Relaxed structures from a DFT study of these cases:
- an O vacancy near the interface of amorphous Al2O3 on amorphous InGaZn4O7
- an O vacancy with added 2 H near the interface of amorphous Al2O3 on amorphous InGaZn4O7

They can include metastable forms and reference structures, such as a clean host or a free molecule. Learned potentials proposed many of the starting structures, and made any amorphous part.

A periodic cell (Al52Ga11H2In11O154Zn44, charge +1, net moment 1 μB), relaxed in r2SCAN:
274
Lattice="11 0 0 0 11 0 0 0 25.5228" pbc="T T T"
O 2.193 0.333 0.038
Al 3.632 1.363 0.074
Zn 3.588 4.408 0.063
Zn 0.555 1.32 0.226
O 5.541 3.913 0.184
O 8.56 7.755 0.187
Al 10.694 4.576 0.374
Zn 2.252 6.984 0.404
Zn 10.517 7.907 0.425
Zn 5.094 8.646 0.414
Ga 6.656 0.511 0.531
O 7.011 9.741 0.612
In 7.558 5.817 0.679
O 3.214 8.849 0.813
Zn 8.623 2.318 1.435
O 2.997 5.605 1.454
O 6.018 7.202 1.455
O 3.962 1.892 1.728
O 10.419 1.556 1.851
O 6.883 1.378 2.138
O 7.753 3.991 2.077
O 0.877 7.608 2.077
In 7.747 8.453 2.147
O 10.851 4.473 2.163
In 5.698 3.196 2.293
Zn 4.465 6.518 2.395
Zn 1.356 5.702 2.584
O 8.712 6.605 2.58
Zn 2.351 8.904 2.645
Zn 10.704 10.897 2.823
O 9.533 9.357 2.995
Ga 3.046 0.953 3.056
O 1.664 10.686 3.052
Zn 0.332 2.774 3.178
O 4.866 4.873 3.338
Zn 10.477 7.662 3.496
In 8.939 4.814 3.643
O 3.792 7.908 3.623
O 6.954 9.576 3.69
Zn 6.331 0.607 3.845
O 2.156 2.431 3.815
O 4.414 10.971 3.794
O 5.458 2.491 4.413
O 1.941 5.469 4.449
Zn 5.229 8.991 4.431
Ga 8.653 10.002 4.649
O 10.187 3.366 4.715
In 3.416 3.85 4.677
O 10.281 0.157 4.816
Zn 5.731 5.766 4.836
O 0.929 8.372 4.805
O 9.94 6.322 5.052
Zn 2.607 7.296 5.068
Zn 1.043 10.324 5.203
O 7.552 5.009 5.27
O 7.668 0.442 5.369
O 6.357 7.395 5.569
Zn 4.326 0.611 5.653
In 0.363 4.834 5.745
Zn 9.42 1.598 5.899
Ga 8.125 6.84 5.919
O 8.903 8.652 5.901
O 2.476 0.282 6.13
O 4.652 4.665 6.1
In 6.449 3.253 6.188
O 5 9.786 6.208
O 1.834 3.608 6.63
In 10.786 7.958 6.561
O 3.269 7.734 6.818
Zn 6.615 10.81 6.896
Zn 1.526 1.673 6.954
O 5.414 1.477 7.052
O 8.194 2.489 7.151
Zn 5.347 8.15 7.207
Zn 2.917 9.651 7.345
O 0.561 6.175 7.433
O 0.836 9.515 7.385
O 10.712 1.52 7.543
O 8.685 6.784 7.741
Zn 4.679 5.133 7.972
O 6.235 4.04 8.241
Zn 2.343 6.82 8.201
O 6.691 9.609 8.4
Zn 9.696 2.861 8.533
Ga 1.98 3.84 8.492
O 5.577 6.776 8.522
Zn 0.046 10.852 8.512
Zn 4.251 1.22 8.573
O 2.545 2.104 8.793
Zn 6.985 2.344 8.802
Zn 7.293 5.581 8.886
Zn 10.226 5.705 8.922
In 8.271 8.454 9.029
O 3.844 10.335 8.952
O 3.098 5.147 9.087
O 0.414 3.989 9.423
O 8.805 4.432 9.405
O 9.482 10.073 9.528
O 2.384 7.708 9.858
O 5.682 1.395 9.959
O 8.579 1.984 10.055
Zn 5.665 10.247 10.056
O 10.434 7.136 10.226
O 1.117 10.958 10.151
Zn 5.48 7.34 10.346
O 7.491 7.064 10.381
Ga 8.529 0.28 10.701
In 2.799 9.611 10.679
In 2.124 1.686 10.864
Ga 1.085 7.207 11.022
Zn 3.458 5.099 11.148
Zn 10.75 9.767 11.121
Ga 8.449 3.619 11.151
O 3.635 3.183 11.309
O 4.736 8.871 11.251
O 7.172 10.281 11.299
Ga 5.369 2.486 11.423
O 6.631 3.877 11.402
Zn 0.38 4.377 11.362
Zn 8.935 6.949 11.664
O 9.603 4.953 11.877
O 4.895 6.196 11.865
O 9.789 0.153 12.046
O 3.195 0.261 11.952
O 1.686 5.739 12.044
O 1.145 8.77 11.99
O 0.745 2.634 12.172
Zn 6.379 5.29 12.743
O 9.329 8.557 12.682
O 8.638 2.497 12.791
Ga 10.277 1.667 12.855
Zn 4.732 7.884 12.984
Zn 7.74 9.622 13.032
O 5.329 1.702 13.098
Al 3.989 0.548 13.468
H 5.107 4.541 13.624
O 7.857 6.226 13.604
Zn 10.985 8.664 13.625
Zn 9.662 5.502 13.746
O 2.985 7.547 13.85
Al 1.965 6.097 13.95
Zn 1.566 2.641 14.145
Zn 4.364 3.158 14.132
O 6.301 8.352 14.122
O 2.639 4.402 14.224
O 0.172 6.701 14.184
O 0.088 1.341 14.429
H 6.973 4.019 14.449
O 4.206 10 14.374
O 3.157 1.65 14.529
Ga 8.201 3.066 14.516
O 7.248 10.631 14.641
O 9.906 3.87 14.721
O 1.226 9.67 14.784
Al 2.843 8.925 14.94
Al 7.528 7.329 14.979
Al 5.801 9.793 15.266
Al 0.349 0.032 15.538
O 9.09 7.774 15.844
O 8.014 1.91 15.938
O 1.735 6.076 15.911
Al 8.13 0.189 16.021
O 4.984 3.256 16.038
O 4.285 5.666 16.011
Al 0.1 6.821 16.026
O 9.72 10.417 15.976
Al 2.774 4.592 16.092
O 1.405 3.325 16.223
O 6.739 6.415 16.24
Al 10.709 3.899 16.265
Al 5.864 4.854 16.375
O 5.373 0.163 16.575
O 3.182 8.394 16.587
O 6.429 8.913 16.716
O 10.201 5.531 16.821
O 0.941 0.601 17.006
Al 9.721 8.973 16.995
Al 4.943 1.81 17.067
O 7.469 4.225 17.106
O 0.353 8.265 17.063
O 9.882 2.972 17.418
Al 3.543 6.529 17.429
Al 1.656 2.049 17.499
Al 8.012 2.556 17.655
Al 8.669 5.366 17.735
O 7.746 0.004 17.783
Al 6.448 7.469 17.817
O 3.351 1.608 17.878
O 3.018 4.728 17.88
Al 1.937 8.673 17.854
Al 6.089 10.245 18.006
O 6.203 2.369 18.249
O 5.093 6.425 18.395
O 7.804 6.624 18.623
O 2.474 7.22 18.653
O 9.477 9.415 18.701
O 2.246 10.088 18.82
O 1.15 2.929 18.944
O 5.886 8.788 19.065
Al 3.353 0.414 19.231
O 8.805 1.893 19.193
Al 10.236 3.065 19.218
Al 8.941 0.126 19.287
O 5.108 0.154 19.344
O 9.195 4.579 19.28
Al 2.517 4.182 19.474
Al 5.761 3.101 19.775
O 3.957 3.124 20.105
O 6.474 4.696 20.123
O 1.157 5.288 20.088
Al 5.213 5.931 20.11
O 0.757 8.425 20.127
Al 10.026 8.511 20.103
O 10.695 0.248 20.277
Al 8.174 5.648 20.269
Al 2.042 6.964 20.359
Al 1.217 10.163 20.418
O 9.35 7.01 20.53
O 3.581 5.599 20.641
Al 5.018 8.66 20.605
O 7.747 10.772 20.593
O 2.474 0.451 20.79
Al 6.106 0.352 20.901
O 10.604 3.007 21.008
O 3.295 8.355 21.008
O 5.901 2.073 21.192
O 5.863 7.176 21.199
Al 0.614 4.369 21.466
Al 10.773 1.395 21.719
O 9.558 9.205 21.686
O 5.291 9.994 21.692
Al 4.23 2.653 21.874
O 2.232 3.749 22.076
O 8.369 5.587 22.111
O 1.835 6.639 22.163
Al 9.045 7.326 22.25
Al 8.402 10.47 22.267
O 0.973 10.082 22.361
O 9.242 1.119 22.542
Al 3.304 5.348 22.537
Al 2.374 0.323 22.593
O 3.972 1.159 22.797
O 4.733 4.106 22.824
Al 2.971 8.085 22.783
O 6.843 0.323 23.025
O 1.092 1.607 22.982
O 10.805 4.82 22.99
O 7.629 7.992 23.013
Al 5.98 7.243 23.111
O 4.218 6.849 23.172
O 10.452 7.511 23.329
O 7.57 3.386 23.412
Al 8.979 4.58 23.382
Al 10.635 9.334 23.398
Al 5.075 10.577 23.423
O 3.262 9.859 23.521
Al 7.91 1.664 23.57
Al 0.834 6.36 23.694
Al 1.667 3.26 23.813
O 8.978 9.957 23.936
Al 6.057 4.233 24.012
O 2.293 5.098 24.111
O 5.755 8.879 24.131
O 6.539 5.902 24.227
O 1.944 7.875 24.257
Al 7.704 8.907 24.59
O 3.056 2.751 24.778
Al 2.135 9.587 25.048
O 5.057 0.423 25.115
O 0.413 3.158 25.138
O 0.313 9.567 25.108
O 9.082 4.727 25.16
O 8.027 1.485 25.296
O 0.351 6.142 25.453

A periodic cell (Al52Ga11H2In11O154Zn44, charge +2), relaxed in r2SCAN:
274
Lattice="11 0 0 0 11 0 0 0 25.5228" pbc="T T T"
O 2.2 0.328 0.065
Al 3.637 1.362 0.078
Zn 3.594 4.407 0.062
Zn 0.558 1.319 0.212
O 5.545 3.917 0.187
O 8.565 7.757 0.195
Al 10.698 4.579 0.379
Zn 2.272 6.968 0.385
Zn 10.526 7.909 0.412
Zn 5.102 8.649 0.413
Ga 6.663 0.514 0.527
O 7.016 9.743 0.618
In 7.56 5.823 0.673
O 3.221 8.84 0.814
Zn 8.629 2.325 1.426
O 3.004 5.602 1.461
O 6.027 7.208 1.469
O 3.971 1.891 1.735
O 10.425 1.559 1.85
O 6.891 1.379 2.137
O 7.759 3.999 2.076
O 0.879 7.611 2.087
In 7.755 8.461 2.148
O 10.854 4.477 2.174
In 5.708 3.199 2.285
Zn 4.473 6.514 2.394
Zn 1.36 5.711 2.583
O 8.723 6.621 2.603
Zn 2.36 8.893 2.633
Zn 10.701 10.9 2.805
O 9.54 9.362 3.01
Ga 3.049 0.952 3.05
O 1.668 10.678 3.066
Zn 0.33 2.774 3.179
O 4.871 4.869 3.349
Zn 10.477 7.654 3.492
In 8.943 4.817 3.641
O 3.802 7.904 3.632
O 6.965 9.59 3.705
Zn 6.337 0.608 3.84
O 2.154 2.42 3.827
O 4.412 10.97 3.811
O 5.479 2.475 4.408
Zn 5.24 8.983 4.422
O 1.944 5.478 4.458
O 10.183 3.363 4.726
In 3.408 3.855 4.664
Ga 8.671 10 4.658
O 10.295 0.161 4.82
Zn 5.728 5.77 4.845
O 0.941 8.375 4.823
O 9.94 6.329 5.069
Zn 2.619 7.305 5.08
Zn 1.075 10.333 5.143
O 7.551 5.011 5.27
O 7.692 0.451 5.384
O 6.351 7.393 5.6
Zn 4.321 0.598 5.663
In 0.363 4.836 5.747
Zn 9.422 1.591 5.904
Ga 8.128 6.837 5.924
O 8.898 8.659 5.924
O 4.653 4.644 6.099
O 2.472 0.257 6.153
In 6.451 3.248 6.166
O 5.03 9.785 6.199
O 1.827 3.599 6.631
In 10.789 7.964 6.562
O 3.296 7.75 6.84
Zn 1.516 1.666 6.943
Zn 6.627 10.808 6.897
O 5.416 1.466 7.057
O 8.185 2.483 7.157
Zn 5.348 8.174 7.231
O 0.571 6.178 7.436
Zn 2.862 9.646 7.388
O 10.699 1.513 7.54
O 0.835 9.478 7.457
O 8.674 6.773 7.748
Zn 4.674 5.114 7.963
O 6.245 4.044 8.228
Zn 2.341 6.816 8.205
O 6.649 9.556 8.388
Zn 9.708 2.862 8.546
Ga 1.978 3.829 8.491
O 5.561 6.76 8.517
Zn 0.035 10.851 8.524
Zn 4.244 1.217 8.576
O 2.535 2.088 8.793
Zn 6.982 2.346 8.796
Zn 7.3 5.578 8.886
Zn 10.23 5.707 8.919
In 8.277 8.443 9.03
O 3.846 10.325 8.969
O 3.102 5.136 9.081
O 0.41 3.984 9.42
O 8.807 4.432 9.402
O 9.453 10.083 9.517
O 2.398 7.688 9.872
O 5.683 1.398 9.953
O 8.564 1.988 10.047
Zn 5.646 10.231 10.057
O 10.422 7.143 10.221
O 1.104 10.952 10.165
Zn 5.466 7.311 10.349
O 7.478 7.055 10.373
Ga 8.51 0.287 10.696
In 2.78 9.598 10.696
In 2.119 1.679 10.869
Ga 1.073 7.201 11.019
Zn 10.715 9.75 11.129
Ga 8.443 3.621 11.151
Zn 3.449 5.1 11.151
O 4.737 8.848 11.244
O 3.629 3.184 11.299
O 7.153 10.273 11.283
Ga 5.362 2.49 11.417
O 6.623 3.882 11.393
Zn 0.374 4.371 11.363
Zn 8.917 6.942 11.669
O 3.216 0.256 11.941
O 9.598 4.952 11.872
O 4.904 6.184 11.878
O 9.77 0.162 12.033
O 1.681 5.735 12.039
O 1.135 8.766 11.983
O 0.742 2.632 12.171
O 9.331 8.58 12.642
O 8.63 2.497 12.783
Zn 6.383 5.266 12.77
Ga 10.271 1.667 12.851
Zn 4.736 7.878 12.998
Zn 7.734 9.624 13.03
O 5.319 1.718 13.099
Al 3.992 0.546 13.468
H 5.084 4.547 13.625
O 7.863 6.243 13.591
Zn 10.976 8.667 13.623
Zn 9.658 5.495 13.745
O 2.982 7.547 13.842
Al 1.954 6.1 13.945
Zn 4.351 3.165 14.137
O 6.305 8.359 14.117
Zn 1.552 2.638 14.154
O 2.643 4.399 14.217
O 0.157 6.711 14.162
O 0.085 1.331 14.419
H 6.97 4.025 14.389
O 4.204 9.998 14.373
O 3.157 1.655 14.521
Ga 8.199 3.062 14.514
O 7.244 10.642 14.63
O 9.905 3.863 14.714
O 1.223 9.668 14.777
Al 2.838 8.921 14.941
Al 7.529 7.333 14.981
Al 5.802 9.799 15.268
Al 0.343 0.027 15.536
O 9.101 7.774 15.831
O 8.006 1.915 15.934
O 1.707 6.07 15.88
Al 8.124 0.192 16.02
O 4.998 3.259 16.031
O 4.271 5.667 16.005
Al 0.075 6.83 16.011
O 9.714 10.416 15.971
Al 2.754 4.604 16.09
O 1.401 3.323 16.214
O 6.727 6.421 16.23
Al 10.704 3.901 16.264
Al 5.852 4.865 16.407
O 5.375 0.164 16.571
O 3.178 8.383 16.585
O 6.45 8.919 16.71
O 10.194 5.532 16.811
O 0.943 0.603 16.996
Al 9.719 8.976 16.997
Al 4.947 1.813 17.068
O 7.47 4.23 17.096
O 0.351 8.266 17.058
O 9.878 2.972 17.416
Al 3.551 6.538 17.433
Al 1.657 2.048 17.497
Al 8.011 2.558 17.657
Al 8.673 5.364 17.738
O 7.746 0.014 17.782
Al 6.452 7.472 17.815
O 3.354 1.611 17.873
O 3.008 4.738 17.871
Al 1.932 8.672 17.859
Al 6.092 10.249 18.008
O 6.203 2.38 18.248
O 5.108 6.4 18.379
O 7.81 6.628 18.615
O 2.483 7.223 18.656
O 9.473 9.417 18.7
O 2.249 10.092 18.814
O 1.151 2.935 18.936
O 5.865 8.782 19.052
Al 3.356 0.416 19.229
O 8.804 1.898 19.196
Al 10.238 3.066 19.218
Al 8.943 0.13 19.29
O 5.113 0.159 19.341
O 9.198 4.58 19.28
Al 2.519 4.187 19.472
Al 5.765 3.104 19.779
O 3.959 3.131 20.101
O 6.482 4.699 20.124
O 1.161 5.289 20.088
Al 5.219 5.933 20.11
O 0.759 8.427 20.116
Al 10.026 8.514 20.101
O 10.696 0.25 20.274
Al 8.179 5.649 20.272
Al 2.045 6.966 20.362
Al 1.219 10.165 20.414
O 9.349 7.014 20.529
O 3.586 5.605 20.639
Al 5.013 8.665 20.605
O 7.746 10.77 20.591
O 2.476 0.456 20.787
Al 6.108 0.356 20.904
O 10.613 3.007 21.007
O 3.291 8.361 21.009
O 5.899 2.077 21.194
O 5.864 7.182 21.195
Al 0.62 4.369 21.468
Al 10.776 1.395 21.719
O 9.563 9.206 21.688
O 5.29 9.997 21.691
Al 4.226 2.658 21.874
O 2.239 3.75 22.081
O 8.376 5.588 22.114
O 1.837 6.64 22.165
Al 9.048 7.328 22.252
Al 8.403 10.471 22.267
O 0.978 10.082 22.357
O 9.243 1.119 22.539
Al 3.31 5.354 22.539
Al 2.378 0.325 22.589
O 3.972 1.162 22.799
O 4.735 4.11 22.826
Al 2.97 8.091 22.783
O 6.844 0.326 23.024
O 1.094 1.606 22.989
O 10.812 4.82 22.994
O 7.632 7.992 23.015
Al 5.982 7.249 23.11
O 4.22 6.856 23.171
O 10.453 7.513 23.335
O 7.575 3.39 23.415
Al 8.986 4.581 23.384
Al 10.638 9.339 23.396
Al 5.077 10.583 23.422
O 3.263 9.864 23.526
Al 7.912 1.667 23.566
Al 0.835 6.361 23.693
Al 1.67 3.262 23.816
O 8.981 9.959 23.937
Al 6.061 4.236 24.01
O 2.3 5.102 24.116
O 5.76 8.884 24.133
O 6.538 5.908 24.231
O 1.945 7.879 24.258
Al 7.708 8.909 24.59
O 3.054 2.749 24.786
O 5.061 0.425 25.118
O 0.416 3.161 25.143
O 0.317 9.574 25.109
Al 2.14 9.589 25.052
O 9.088 4.733 25.164
O 8.033 1.487 25.294
O 0.36 6.143 25.459

A periodic cell (Al52Ga11H2In11O154Zn44, charge +4), relaxed in r2SCAN:
274
Lattice="11 0 0 0 11 0 0 0 25.5228" pbc="T T T"
O 2.266 0.317 0.082
Al 3.696 1.352 0.096
Zn 3.699 4.375 0.106
Zn 0.628 1.325 0.195
O 5.655 3.947 0.186
Zn 2.425 6.892 0.241
O 8.654 7.767 0.187
Al 10.776 4.604 0.377
Zn 10.621 7.927 0.411
Zn 5.172 8.653 0.357
Ga 6.718 0.516 0.516
In 7.639 5.838 0.646
O 7.084 9.748 0.586
O 3.281 8.8 0.757
Zn 8.687 2.347 1.392
O 6.084 7.217 1.422
O 3.066 5.609 1.464
O 4.016 1.929 1.744
O 10.48 1.595 1.823
O 6.938 1.39 2.126
O 7.839 4.014 2.071
O 0.885 7.65 2.095
In 7.79 8.471 2.128
O 10.91 4.517 2.172
In 5.798 3.223 2.267
Zn 4.531 6.563 2.369
Zn 1.405 5.774 2.55
O 8.755 6.644 2.624
Zn 2.401 8.893 2.559
Zn 10.709 10.927 2.743
Ga 3.082 0.981 3.039
O 9.564 9.397 2.981
O 1.704 10.695 3.008
Zn 0.363 2.818 3.165
O 4.961 4.912 3.312
Zn 10.491 7.687 3.489
O 3.821 7.926 3.619
In 8.971 4.848 3.662
O 6.976 9.6 3.668
O 4.423 0.004 3.831
Zn 6.341 0.628 3.822
O 2.175 2.419 3.881
O 5.485 2.523 4.404
O 1.985 5.481 4.446
Zn 5.257 9.019 4.41
In 3.497 3.888 4.554
Ga 8.682 10.042 4.606
O 10.221 3.399 4.734
O 10.321 0.211 4.781
Zn 5.769 5.809 4.831
O 0.976 8.428 4.841
Zn 1.125 10.38 4.981
O 9.967 6.378 5.096
Zn 2.642 7.316 5.065
O 7.582 5.057 5.314
O 7.677 0.452 5.365
O 6.369 7.434 5.581
Zn 4.308 0.59 5.687
In 0.399 4.897 5.739
Zn 9.386 1.616 5.843
Ga 8.153 6.932 5.911
O 8.934 8.713 5.873
O 4.639 4.688 6.083
O 2.422 0.273 6.164
In 6.431 3.306 6.158
O 4.995 9.782 6.215
In 10.81 8.049 6.55
Zn 1.378 1.724 6.699
O 1.728 3.611 6.752
O 3.235 7.713 6.864
Zn 6.637 10.744 6.859
O 5.401 1.47 7.107
O 8.15 2.484 7.127
Zn 5.29 8.118 7.173
Zn 2.83 9.626 7.322
O 0.542 6.23 7.466
O 10.687 1.482 7.558
O 0.852 9.377 7.692
O 8.619 6.916 7.783
Zn 4.547 5.079 7.971
O 6.142 4.016 8.293
Zn 2.272 6.903 8.295
Zn 9.65 2.859 8.437
O 6.734 9.609 8.424
Zn 4.102 1.216 8.527
O 5.479 6.753 8.519
Zn 6.816 2.207 8.638
Ga 1.831 3.833 8.589
Zn 7.179 5.691 8.619
Zn 0.019 10.846 8.556
Zn 10.199 5.798 8.843
O 3.791 10.327 8.914
O 2.603 2.248 9.11
O 8.721 4.553 9.12
O 2.989 5.159 9.149
In 8.274 8.486 9.22
O 0.256 4.006 9.517
O 9.49 10.146 9.704
O 5.592 1.32 9.96
O 8.444 2.058 10.035
O 2.238 7.75 10.009
Zn 5.609 10.205 9.965
O 1.099 0.038 10.233
Zn 5.381 7.339 10.327
O 10.23 7.041 10.365
O 7.38 7.019 10.514
In 2.751 9.676 10.62
Ga 8.435 0.349 10.72
Ga 8.246 3.82 10.69
In 2.001 1.764 11.042
Zn 3.28 5.119 11.137
Ga 0.883 7.29 11.111
O 4.657 8.896 11.243
O 7.143 10.201 11.245
Ga 5.267 2.316 11.42
Zn 10.79 10.24 11.402
Zn 0.158 4.392 11.477
O 6.606 3.661 11.562
O 3.69 3.229 11.779
Zn 8.861 6.816 11.764
O 4.75 6.168 11.86
O 3.155 0.284 11.986
O 9.235 4.772 11.954
O 1.533 5.744 12.021
O 0.708 8.784 12.149
O 9.501 0.407 12.228
O 0.55 2.644 12.262
Zn 6.247 5.328 12.514
H 7.547 2.765 12.561
Zn 4.597 7.921 12.935
Zn 7.419 9.475 12.958
O 5.393 1.447 13.135
Ga 10.018 1.856 13.26
O 8.064 2.487 13.354
O 8.682 7.953 13.373
Al 3.868 0.431 13.556
Zn 10.664 8.405 13.767
Zn 4.065 3.21 13.87
Zn 8.836 4.513 13.891
Al 1.8 6.057 13.9
O 2.987 7.41 13.908
Zn 1.449 2.473 14.177
O 2.563 4.413 14.21
O 7.189 5.444 14.194
O 0.091 6.558 14.184
O 6.185 8.294 14.168
O 0.168 0.963 14.324
O 10.245 3.446 14.438
Ga 6.742 1.7 14.481
O 4.076 9.9 14.46
O 7.035 10.745 14.537
O 3.14 1.629 14.566
Al 7.637 7.313 14.89
O 1.1 9.377 14.881
H 4.31 6.169 15.103
Al 2.737 8.743 15.068
Al 5.698 9.722 15.307
O 5.49 3.072 15.429
Al 0.248 10.772 15.561
O 4.398 5.521 15.827
O 7.893 1.658 15.916
Al 6.289 4.903 15.889
O 1.751 6.095 15.915
O 9.58 10.169 15.95
Al 2.555 4.559 16.047
Al 0.034 6.698 16.004
O 9.154 7.495 15.975
Al 10.614 3.614 16.136
O 1.365 3.184 16.164
O 6.655 6.634 16.244
Al 7.978 10.888 16.161
O 5.378 0.184 16.55
O 10.246 5.257 16.651
O 3.24 8.236 16.677
O 6.816 9.174 16.663
O 7.657 4.222 16.832
Al 4.954 1.885 16.915
O 0.867 0.413 16.99
Al 9.697 8.791 17.083
O 0.323 8.095 17.161
Al 1.616 1.864 17.395
O 9.87 2.692 17.353
Al 3.582 6.519 17.46
Al 8.009 2.43 17.574
Al 8.761 5.355 17.645
O 3.372 1.648 17.735
O 3.135 4.65 17.719
Al 6.519 7.513 17.821
O 7.729 0.2 17.917
O 6.144 2.543 18.071
Al 1.814 8.583 18.135
Al 6.129 10.384 18.088
O 5.123 6.48 18.396
O 7.887 6.61 18.551
O 2.491 7.078 18.706
O 9.376 9.446 18.687
O 1.155 2.816 18.804
O 2.421 10.129 18.769
O 5.877 8.848 18.955
Al 3.437 0.504 19.201
Al 10.24 3.01 19.183
Al 2.522 3.958 19.249
O 9.335 4.595 19.162
Al 8.947 0.212 19.342
O 8.715 2.004 19.279
O 5.185 0.284 19.357
Al 5.805 3.136 19.705
O 0.78 8.632 19.817
O 3.972 3.112 20.008
Al 10.063 8.574 20.047
O 6.598 4.706 20.051
O 1.403 5.117 20.055
Al 5.371 5.965 20.098
O 10.696 0.339 20.205
Al 8.32 5.632 20.207
Al 1.245 10.292 20.318
Al 2.371 6.714 20.403
O 9.458 7.034 20.464
Al 5.074 8.69 20.564
O 7.766 10.777 20.614
O 2.485 0.576 20.723
O 3.812 5.618 20.756
Al 6.161 0.433 20.994
O 10.727 3.005 20.958
O 3.364 8.306 20.964
O 5.928 2.163 21.154
O 5.993 7.252 21.151
Al 0.798 4.296 21.469
O 9.637 9.23 21.648
Al 10.831 1.41 21.722
O 5.303 10.024 21.654
Al 4.227 2.714 21.851
O 8.51 5.577 22.048
O 2.405 3.692 22.138
O 1.914 6.583 22.131
Al 9.132 7.328 22.194
O 1.016 10.136 22.251
Al 8.458 10.474 22.255
Al 2.428 0.356 22.539
O 9.294 1.13 22.518
Al 3.465 5.349 22.603
O 4.03 1.173 22.743
Al 3.047 8.103 22.743
O 4.842 4.11 22.843
O 6.869 0.378 22.965
O 1.142 1.619 23.003
O 10.943 4.785 22.969
O 7.735 7.995 22.994
Al 6.078 7.281 23.08
O 4.313 6.899 23.178
O 10.537 7.517 23.267
Al 10.707 9.349 23.342
O 7.676 3.412 23.393
Al 9.093 4.586 23.352
Al 5.111 10.597 23.403
Al 7.97 1.687 23.545
O 3.299 9.883 23.482
Al 0.895 6.361 23.653
Al 1.761 3.267 23.851
O 9.045 9.977 23.907
Al 6.17 4.25 24.001
O 2.417 5.126 24.14
O 5.846 8.918 24.084
O 6.636 5.927 24.192
O 1.998 7.889 24.186
Al 7.799 8.91 24.575
O 3.15 2.744 24.795
O 0.384 9.587 25.046
Al 2.199 9.588 25.02
O 5.111 0.421 25.109
O 9.177 4.753 25.135
O 0.514 3.183 25.168
O 8.073 1.496 25.271
O 0.447 6.162 25.43
